Relaxed structures: P63/mmc LiO(10-10) on F-43m ZnSe(110)

4 cells of LiO(10-10) on 4 of ZnSe(110), with [1-213] along [1-10]; the film is strained by +0.7% and −4.6% in the plane and +1.2% along its normal. The learned potential PET-MAD placed the film on the substrate, for up to three pairs of terminations. DFT then relaxed up to 6 Å on each side of the interface, with the rest of the substrate held and the rest of the film rigid, and the same atoms of each slab alone.

The strained slab of P63/mmc LiO(10-10) alone (96 Li and 96 O atoms), relaxed in r2SCAN+rVV10:
192
Lattice="-7.9828 0 0 -3.9914 -11.2894 0 0 0 30.24" pbc="T T F"
Li -9.21 -10.786 6.689
Li -10.209 -7.964 6.69
Li -3.223 -5.142 6.69
Li -4.221 -2.319 6.69
O -10.434 -9.645 7.455
O -8.985 -9.106 7.455
O -3.449 -6.822 7.455
O -9.982 -6.284 7.455
O -4.446 -4 7.454
O -2.998 -3.461 7.455
O -5.444 -1.177 7.455
O -3.995 -0.638 7.455
Li -7.417 -10.057 8.446
Li -4.019 -8.696 8.447
Li -8.414 -7.234 8.446
Li -5.017 -5.873 8.447
Li -9.412 -4.412 8.446
Li -6.015 -3.051 8.448
Li -2.427 -1.589 8.446
Li -7.012 -0.228 8.447
O -5.923 -11.065 9.181
O -4.515 -10.509 9.182
Li -9.71 -9.376 9.245
O -6.92 -8.243 9.181
O -5.513 -7.687 9.181
Li -2.725 -6.553 9.244
O -7.918 -5.42 9.181
O -6.511 -4.864 9.182
Li -3.722 -3.731 9.244
O -0.933 -2.598 9.181
O -7.508 -2.042 9.182
Li -4.72 -0.909 9.245
Li -5.719 -9.376 10.121
Li -6.716 -6.554 10.121
Li -7.715 -3.732 10.121
Li -0.729 -0.909 10.121
O -9.924 -11.057 10.166
O -8.497 -10.516 10.166
O -2.939 -8.235 10.166
O -9.495 -7.694 10.166
O -3.937 -5.413 10.166
O -2.51 -4.872 10.166
O -4.935 -2.59 10.166
O -3.508 -2.049 10.166
Li -11.47 -10.089 11.05
Li -7.951 -8.664 11.05
Li -8.949 -5.842 11.05
Li -5.483 -4.444 11.05
Li -6.481 -1.622 11.05
Li -2.961 -0.197 11.05
Li -4.485 -7.266 11.05
Li -1.964 -3.019 11.05
Li -9.212 -10.787 11.947
O -6.431 -9.649 11.929
O -5.007 -9.102 11.93
Li -10.21 -7.965 11.947
O -7.428 -6.827 11.929
O -6.005 -6.28 11.93
Li -3.225 -5.142 11.947
O -8.426 -4.004 11.929
O -7.003 -3.458 11.93
Li -4.223 -2.32 11.947
O -1.441 -1.182 11.929
O -8.001 -0.635 11.93
Li -5.221 -10.786 12.863
O -10.431 -9.619 12.865
O -8.99 -9.132 12.867
Li -6.219 -7.964 12.863
O -3.446 -6.797 12.865
O -9.988 -6.31 12.867
Li -7.216 -5.142 12.863
O -4.444 -3.974 12.865
O -3.002 -3.487 12.867
Li -8.214 -2.319 12.863
O -5.442 -1.152 12.865
O -4 -0.665 12.867
Li -7.465 -10.085 13.757
Li -3.972 -8.672 13.761
Li -8.463 -7.263 13.757
Li -4.97 -5.85 13.761
Li -9.461 -4.44 13.757
Li -5.968 -3.027 13.761
Li -2.476 -1.618 13.757
Li -6.966 -0.205 13.761
O -5.941 -11.03 14.651
O -4.499 -10.543 14.654
Li -9.711 -9.375 14.655
O -6.938 -8.208 14.651
O -5.497 -7.721 14.654
Li -2.726 -6.553 14.655
O -7.936 -5.386 14.651
O -6.495 -4.898 14.654
Li -3.724 -3.73 14.655
O -0.951 -2.563 14.651
O -7.493 -2.076 14.654
Li -4.722 -0.908 14.655
O -9.932 -11.03 15.582
O -8.491 -10.543 15.583
Li -5.72 -9.375 15.579
O -2.947 -8.208 15.582
O -9.489 -7.721 15.583
Li -6.718 -6.553 15.579
O -3.945 -5.386 15.582
O -2.504 -4.899 15.583
Li -7.715 -3.731 15.579
O -4.943 -2.563 15.582
O -3.501 -2.076 15.583
Li -0.73 -0.908 15.579
Li -11.456 -10.083 16.478
Li -7.964 -8.674 16.474
Li -4.471 -7.261 16.478
Li -8.962 -5.851 16.474
Li -5.469 -4.439 16.478
Li -1.977 -3.029 16.474
Li -6.467 -1.616 16.478
Li -2.975 -0.207 16.474
Li -9.212 -10.786 17.372
O -6.439 -9.619 17.368
O -4.998 -9.132 17.37
Li -10.21 -7.964 17.372
O -7.437 -6.797 17.368
O -5.996 -6.309 17.37
Li -3.225 -5.141 17.372
O -8.435 -3.974 17.368
O -6.994 -3.487 17.37
Li -4.223 -2.319 17.372
O -1.45 -1.152 17.368
O -7.992 -0.665 17.37
Li -5.221 -10.786 18.296
O -10.431 -9.619 18.298
O -8.99 -9.132 18.3
Li -6.219 -7.964 18.296
O -3.446 -6.797 18.298
O -9.988 -6.31 18.3
Li -7.216 -5.142 18.296
O -4.444 -3.974 18.298
O -3.002 -3.487 18.3
Li -8.214 -2.319 18.296
O -5.442 -1.152 18.298
O -4 -0.665 18.3
Li -7.483 -10.107 19.183
Li -3.957 -8.649 19.184
Li -8.481 -7.285 19.183
Li -4.955 -5.827 19.184
Li -9.479 -4.462 19.183
Li -5.953 -3.005 19.184
Li -2.494 -1.64 19.183
Li -6.951 -0.182 19.184
O -5.929 -11.058 20.062
O -4.508 -10.515 20.064
Li -9.712 -9.376 20.113
O -6.927 -8.236 20.062
O -5.505 -7.693 20.064
Li -2.727 -6.553 20.113
O -7.925 -5.413 20.062
O -6.503 -4.871 20.064
Li -3.725 -3.731 20.113
O -0.94 -2.591 20.062
O -7.501 -2.048 20.064
Li -4.723 -0.909 20.113
O -9.915 -11.064 21.042
O -8.502 -10.51 21.043
Li -5.719 -9.377 20.971
O -2.93 -8.242 21.042
O -9.5 -7.688 21.043
Li -6.717 -6.554 20.971
O -3.928 -5.42 21.042
O -2.515 -4.865 21.043
Li -7.715 -3.732 20.971
O -4.926 -2.597 21.042
O -3.513 -2.043 21.043
Li -0.73 -0.909 20.971
Li -11.417 -10.062 21.791
Li -8.004 -8.695 21.786
Li -4.432 -7.239 21.791
Li -9.002 -5.872 21.786
Li -5.43 -4.417 21.791
Li -2.017 -3.05 21.786
Li -6.428 -1.595 21.791
Li -3.014 -0.228 21.786
O -6.44 -9.646 22.753
O -4.992 -9.108 22.754
O -7.438 -6.824 22.753
O -5.99 -6.286 22.754
O -8.436 -4.001 22.753
O -6.988 -3.463 22.754
O -1.451 -1.179 22.753
O -7.986 -0.641 22.754
Li -5.219 -10.787 23.518
Li -6.217 -7.965 23.518
Li -7.215 -5.142 23.518
Li -8.213 -2.32 23.518
